Relaxed structures: Fm-3m TiN(100) on P4/mmm MnAl(001)

4 cells of TiN(100) on 5 of MnAl(001), with [01-1] along [120]; the film is strained by +4.2% and +4.2% in the plane and −1.5% along its normal. The learned potential PET-MAD placed the film on the substrate, for up to three pairs of terminations. DFT then relaxed up to 6 Å on each side of the interface, with the rest of the substrate held and the rest of the film rigid, and the same atoms of each slab alone.

The interface (20 Al, 20 Mn, 24 N and 24 Ti atoms), relaxed in r2SCAN+rVV10:
88
Lattice="2.7903 5.5807 0 -5.5807 2.7903 0 0 0 38.4" pbc="T T F"
Al -1.395 1.395 6.918
Al -4.186 4.186 6.918
Al -1.395 4.186 6.918
Al 1.395 4.186 6.918
Al -1.395 6.976 6.918
Mn 0 0 8.678
Mn -2.79 2.79 8.678
Mn 0 2.79 8.678
Mn -2.79 5.581 8.678
Mn 0 5.581 8.678
Al -1.395 1.395 10.438
Al -4.186 4.186 10.438
Al -1.395 4.186 10.438
Al 1.395 4.186 10.438
Al -1.395 6.976 10.438
Mn 0 0 12.198
Mn -2.79 2.79 12.198
Mn 0 2.79 12.198
Mn -2.79 5.581 12.198
Mn 0 5.581 12.198
Al -1.395 1.395 13.959
Al -4.186 4.186 13.959
Al -1.395 4.186 13.959
Al 1.395 4.186 13.959
Al -1.395 6.976 13.959
Mn -0.005 0.008 15.739
Mn -2.791 2.789 15.742
Mn 0.007 2.782 15.738
Mn -2.782 5.587 15.739
Mn -0.008 5.575 15.738
Al -1.44 1.396 17.525
Al -1.394 4.141 17.525
Al -4.141 4.186 17.526
Al 1.395 4.184 17.527
Al -1.395 7.02 17.529
Mn -0.095 0.098 19.264
Mn 0.091 2.689 19.269
Mn -0.098 5.485 19.268
Mn -2.69 5.671 19.267
Mn -2.788 2.791 19.41
N 0 1.395 21.231
N -1.398 5.581 21.231
N -2.79 2.791 21.385
N 1.393 4.188 21.363
Ti -0.77 3.66 21.468
Ti -3.657 4.813 21.469
Ti 0.869 6.349 21.467
Ti -2.026 7.505 21.469
Ti 0.001 1.393 23.472
Ti -2.79 2.789 23.476
N -0.698 3.493 23.474
Ti 1.393 4.187 23.452
N -3.494 4.884 23.474
Ti -1.398 5.583 23.471
N 0.702 6.279 23.473
N -2.094 7.669 23.473
Ti -0.697 3.521 25.529
Ti -3.521 4.884 25.529
Ti 0.73 6.277 25.529
Ti -2.094 7.64 25.529
N -0.001 1.396 25.55
N -2.791 2.791 25.552
N 1.395 4.186 25.553
N -1.396 5.581 25.55
Ti -0.002 1.396 27.631
Ti -2.793 2.791 27.631
N -0.696 3.487 27.611
Ti 1.393 4.186 27.631
N -3.486 4.882 27.611
Ti -1.398 5.582 27.631
N 0.699 6.278 27.611
N -2.091 7.673 27.611
N 0.001 1.394 29.709
N -2.789 2.789 29.709
Ti -0.698 3.488 29.689
N 1.397 4.184 29.709
Ti -3.488 4.883 29.689
N -1.394 5.58 29.709
Ti 0.697 6.278 29.689
Ti -2.093 7.673 29.689
Ti 0.001 1.394 31.651
Ti -2.789 2.789 31.651
Ti 1.397 4.184 31.651
Ti -1.394 5.579 31.651
N -0.695 3.489 31.796
N -3.485 4.884 31.796
N 0.7 6.279 31.796
N -2.09 7.674 31.796

The strained slab of Fm-3m TiN(100) alone (24 N and 24 Ti atoms), relaxed in r2SCAN+rVV10:
48
Lattice="2.7903 5.5807 0 -5.5807 2.7903 0 0 0 24" pbc="T T F"
N -0.003 1.4 6.779
N -2.793 2.795 6.779
N 1.392 4.19 6.779
N -1.398 5.585 6.779
Ti -0.701 3.492 6.921
Ti -3.491 4.887 6.921
Ti 0.694 6.282 6.921
Ti -2.096 7.677 6.921
Ti -0.003 1.4 8.896
Ti -2.794 2.795 8.896
N -0.701 3.492 8.866
Ti 1.392 4.19 8.896
N -3.491 4.887 8.866
Ti -1.398 5.585 8.896
N 0.695 6.282 8.866
N -2.096 7.678 8.866
Ti -0.701 3.493 10.946
Ti -3.491 4.888 10.946
Ti 0.695 6.283 10.946
Ti -2.096 7.678 10.946
N -0.003 1.4 10.98
N -2.793 2.795 10.98
N 1.392 4.19 10.98
N -1.398 5.585 10.98
Ti -0.005 1.401 13.048
Ti -2.795 2.796 13.048
N -0.698 3.492 13.028
Ti 1.39 4.191 13.048
N -3.488 4.887 13.028
Ti -1.4 5.586 13.048
N 0.697 6.282 13.028
N -2.093 7.677 13.028
N -0.001 1.399 15.126
N -2.791 2.794 15.126
Ti -0.7 3.492 15.107
N 1.394 4.189 15.126
Ti -3.49 4.888 15.107
N -1.396 5.584 15.126
Ti 0.695 6.283 15.107
Ti -2.095 7.678 15.107
Ti -0.001 1.399 17.069
Ti -2.791 2.794 17.069
Ti 1.394 4.189 17.069
Ti -1.396 5.584 17.069
N -0.697 3.493 17.214
N -3.488 4.888 17.214
N 0.698 6.284 17.214
N -2.092 7.679 17.214
